Relaxed surfaces of C (Fd-3m)

Miller indices refer to the conventional cell with roughly a = 3.6 Å. A slab's termination, or an adsorbate's site, needn't be the most stable one. Unless it was free, the lattice is the bulk crystal's, which may come from another functional.

A (111) slab (C16), relaxed in r2SCAN+rVV10:
16
Lattice="2.5158 0 0 -1.2579 2.1787 0 0 0 27.9124" pbc="T T F"
C 1.258 1.452 6.624
C 0 0.726 6.892
C 0 0.726 8.582
C 1.258 0 9.063
C 1.258 0 10.62
C 1.258 1.452 11.13
C 1.258 1.452 12.673
C 0 0.726 13.186
C 0 0.726 14.727
C 1.258 0 15.24
C 1.258 0 16.782
C 1.258 1.452 17.292
C 1.258 1.452 18.85
C 0 0.726 19.331
C 0 0.726 21.021
C 1.258 0 21.288

A (211) slab (C60), relaxed in r2SCAN+rVV10:
60
Lattice="5.0316 0 0 2.5158 6.1624 0 0 0 23.1874" pbc="T T F"
C 0.629 0.669 6.51
C 4.347 5.967 6.52
C 6.974 5.967 6.52
C 2.393 4.69 6.681
C 3.897 4.69 6.681
C 3.145 0.32 7.08
C 3.145 1.8 7.218
C 5.661 1.852 7.189
C 1.906 2.355 7.81
C 4.384 2.355 7.81
C 1.919 3.898 7.893
C 4.371 3.898 7.893
C 5.661 4.394 8.588
C 5.661 5.914 8.633
C 3.145 4.367 8.738
C 3.145 5.842 8.876
C 1.885 0.271 9.36
C 4.405 0.271 9.36
C 1.881 1.81 9.362
C 4.409 1.81 9.362
C 3.145 2.308 10.085
C 5.661 2.321 10.079
C 3.145 3.834 10.149
C 5.661 3.859 10.089
C 1.886 4.364 10.842
C 4.404 4.364 10.842
C 4.41 5.904 10.869
C 6.912 5.904 10.869
C 0.629 0.255 11.576
C 3.145 0.26 11.58
C 3.145 1.79 11.559
C 5.661 1.795 11.563
C 1.894 2.309 12.27
C 4.396 2.309 12.27
C 1.889 3.849 12.298
C 4.401 3.849 12.298
C 5.661 4.379 12.991
C 3.145 4.353 13.051
C 3.145 5.891 13.061
C 5.661 5.905 13.054
C 1.881 0.24 13.778
C 4.409 0.24 13.778
C 1.885 1.779 13.78
C 4.405 1.779 13.78
C 5.661 2.37 14.263
C 5.661 3.846 14.402
C 3.145 2.298 14.506
C 3.145 3.818 14.552
C 1.856 4.315 15.247
C 4.434 4.315 15.247
C 4.421 5.858 15.329
C 6.9 5.858 15.329
C 3.145 0.25 15.922
C 0.629 0.198 15.95
C 3.145 1.73 16.06
C 4.909 3.522 16.459
C 6.413 3.522 16.459
C 0.629 1.381 16.629
C 1.832 2.245 16.62
C 4.458 2.245 16.62

A (311) slab (C56), relaxed in r2SCAN+rVV10:
56
Lattice="4.3575 0 0 1.4525 4.8174 0 0 0 27.2337" pbc="T T F"
C 1.511 0.997 6.666
C 2.557 4.341 6.665
C 4.774 1.779 6.881
C 5.568 4.28 6.888
C 3.852 0.793 7.464
C 4.768 3.158 7.506
C 2.493 1.192 7.792
C 3.314 3.62 7.771
C 2.534 2.524 8.567
C 1.812 0.098 8.668
C 0.352 0.536 8.926
C 1.1 2.954 8.894
C 4.721 1.857 9.695
C 5.439 4.263 9.704
C 3.267 2.297 9.943
C 3.991 4.701 9.988
C 2.541 1.205 10.769
C 3.262 3.603 10.771
C 1.089 1.639 11.043
C 1.813 4.043 11.046
C 0.362 0.543 11.846
C 1.087 2.95 11.848
C 3.268 0.984 12.113
C 3.991 3.385 12.114
C 3.266 2.294 12.92
C 3.992 4.703 12.917
C 1.088 0.323 13.188
C 1.814 2.731 13.188
C 1.088 1.637 13.991
C 1.814 4.045 13.992
C 3.993 2.075 14.26
C 4.719 4.483 14.262
C 3.268 0.983 15.065
C 3.991 3.385 15.067
C 1.815 1.419 15.332
C 2.539 3.826 15.333
C 1.088 0.326 16.134
C 1.812 2.73 16.137
C 3.997 0.765 16.408
C 4.718 3.164 16.41
C 3.992 2.072 17.236
C 4.72 4.485 17.192
C 1.82 0.106 17.475
C 2.538 2.511 17.485
C 1.801 1.415 18.285
C 2.549 3.832 18.254
C 5.446 4.27 18.511
C 4.725 1.845 18.613
C 3.945 0.748 19.408
C 4.766 3.177 19.387
C 2.491 1.211 19.673
C 3.407 3.576 19.716
C 1.691 0.089 20.291
C 2.485 2.59 20.299
C 0.344 0.028 20.514
C 1.39 3.372 20.514

A (100) slab (C36), relaxed in r2SCAN+rVV10:
36
Lattice="2.5158 0 0 0 5.0316 0 0 0 28.1409" pbc="T T F"
C 2.513 1.198 6.655
C 2.513 2.573 6.655
C 1.255 0.72 7.333
C 1.255 3.051 7.333
C 1.255 4.401 8.131
C 1.255 1.886 8.397
C 2.513 4.401 9.074
C 2.513 1.886 9.234
C 2.513 0.604 10.048
C 2.513 3.167 10.048
C 1.255 0.605 10.937
C 1.255 3.166 10.937
C 1.255 1.886 11.815
C 1.255 4.401 11.84
C 2.513 1.886 12.708
C 2.513 4.401 12.725
C 2.513 0.632 13.607
C 2.513 3.14 13.607
C 1.255 0.632 14.496
C 1.255 3.14 14.496
C 1.255 1.886 15.394
C 1.255 4.401 15.378
C 2.513 1.886 16.288
C 2.513 4.401 16.263
C 2.513 0.605 17.166
C 2.513 3.166 17.166
C 1.255 0.604 18.055
C 1.255 3.167 18.055
C 1.255 1.886 18.869
C 1.255 4.401 19.029
C 2.513 1.886 19.706
C 2.513 4.401 19.972
C 2.513 0.72 20.77
C 2.513 3.051 20.77
C 1.255 1.198 21.448
C 1.255 2.573 21.448

A (110) slab (C48), relaxed in r2SCAN+rVV10:
48
Lattice="2.5158 0 0 0 7.1157 0 0 0 28.1147" pbc="T T F"
C 1.887 0.351 6.641
C 0.629 6.764 6.641
C 1.887 1.686 7.24
C 0.629 5.43 7.24
C 0.629 2.222 7.678
C 1.887 4.894 7.678
C 0.629 3.117 8.903
C 1.887 3.999 8.903
C 1.887 0.342 9.289
C 0.629 6.774 9.289
C 0.629 2.272 10.248
C 1.887 4.844 10.248
C 1.887 1.421 10.273
C 0.629 5.695 10.273
C 0.629 3.122 11.527
C 1.887 3.994 11.527
C 1.887 0.45 11.558
C 0.629 6.666 11.558
C 1.887 1.334 12.807
C 0.629 2.221 12.79
C 1.887 4.894 12.79
C 0.629 5.782 12.807
C 0.629 3.114 14.045
C 1.887 4.002 14.045
C 1.887 0.444 14.07
C 0.629 6.672 14.07
C 1.887 1.337 15.325
C 0.629 2.224 15.308
C 1.887 4.892 15.308
C 0.629 5.779 15.325
C 1.887 0.436 16.587
C 0.629 3.108 16.556
C 1.887 4.008 16.556
C 0.629 6.68 16.587
C 0.629 2.137 17.842
C 1.887 4.979 17.842
C 1.887 1.286 17.867
C 0.629 5.83 17.867
C 0.629 3.216 18.825
C 1.887 3.9 18.825
C 1.887 0.441 19.212
C 0.629 6.675 19.212
C 1.887 1.336 20.437
C 0.629 5.78 20.437
C 0.629 1.872 20.874
C 1.887 5.244 20.874
C 0.629 3.206 21.474
C 1.887 3.909 21.474

A (331) slab (C30), relaxed in r2SCAN+rVV10:
30
Lattice="2.5158 0 0 1.2579 5.483 0 0 0 24.6512" pbc="T T F"
C 0.63 0.542 6.651
C 3.145 5.371 6.845
C 0.63 1.986 6.898
C 1.887 2.595 7.195
C 3.145 4.512 8.082
C 1.887 3.66 8.246
C 0.629 0.957 9.111
C 1.887 0.169 9.158
C 1.887 3.04 9.721
C 0.629 2.178 9.939
C 3.145 5.035 10.608
C 1.887 4.176 10.776
C 0.629 1.596 11.418
C 1.887 0.724 11.608
C 1.887 3.602 12.22
C 3.145 2.747 12.431
C 1.887 0.141 13.043
C 1.887 4.753 13.233
C 0.629 2.173 13.875
C 1.886 1.314 14.043
C 1.887 4.171 14.712
C 3.144 3.309 14.93
C 1.886 0.697 15.493
C 1.886 5.391 15.54
C 0.628 2.689 16.405
C 1.886 1.836 16.569
C 3.144 3.754 17.456
C 1.886 0.978 17.806
C 1.886 4.362 17.753
C 0.628 0.324 18
